Relaxed surfaces of Se3Sb4As2 (P-3m1)

Miller indices refer to the conventional cell with roughly a = 4.0 Å, c = 17.2 Å. A slab's termination, or an adsorbate's site, needn't be the most stable one. Unless it was free, the lattice is the bulk crystal's, which may come from another functional.

A (0001) slab (2 As, 4 Sb and 3 Se atoms), relaxed in r2SCAN+rVV10 with the first 3 atoms held:
9
Lattice="4.0161 0 0 -2.0081 3.4781 0 0 0 28.9336" pbc="T T F"
Sb 0 2.319 12.439
Se 2.008 1.159 13.996
Sb 0 0 16.758
Se 0 2.319 7.156
Sb 2.008 1.159 8.688
Se 0 0 10.579
As 0 2.319 18.166
As 2.008 1.159 20.383
Sb 0 0 21.799
